Relaxed crystal structures

Bi2GeTe4 (R3m), relaxed in r2SCAN+rVV10:
{"group": "R3m", "cell": {"a": 4.318, "c": 42.441}, "sites": [["Ge", "3a", 0, 0, 0], ["Bi", "3a", 0, 0, 0.1427], ["Bi", "3a", 0, 0, 0.574], ["Te", "3a", 0, 0, 0.2826], ["Te", "3a", 0, 0, 0.4351], ["Te", "3a", 0, 0, 0.6987], ["Te", "3a", 0, 0, 0.8593]]}

GeAs2Te4 (R3m), relaxed in r2SCAN+rVV10:
{"group": "R3m", "cell": {"a": 4.079, "c": 40.463}, "sites": [["Ge", "3a", 0, 0, 0], ["As", "3a", 0, 0, 0.1503], ["As", "3a", 0, 0, 0.574], ["Te", "3a", 0, 0, 0.2802], ["Te", "3a", 0, 0, 0.4449], ["Te", "3a", 0, 0, 0.703], ["Te", "3a", 0, 0, 0.8628]]}

Sb2SiTe4 (R3m), relaxed in r2SCAN+rVV10:
{"group": "R3m", "cell": {"a": 4.197, "c": 41.823}, "sites": [["Si", "3a", 0, 0, 0], ["Sb", "3a", 0, 0, 0.1478], ["Sb", "3a", 0, 0, 0.578], ["Te", "3a", 0, 0, 0.287], ["Te", "3a", 0, 0, 0.4396], ["Te", "3a", 0, 0, 0.699], ["Te", "3a", 0, 0, 0.8632]]}
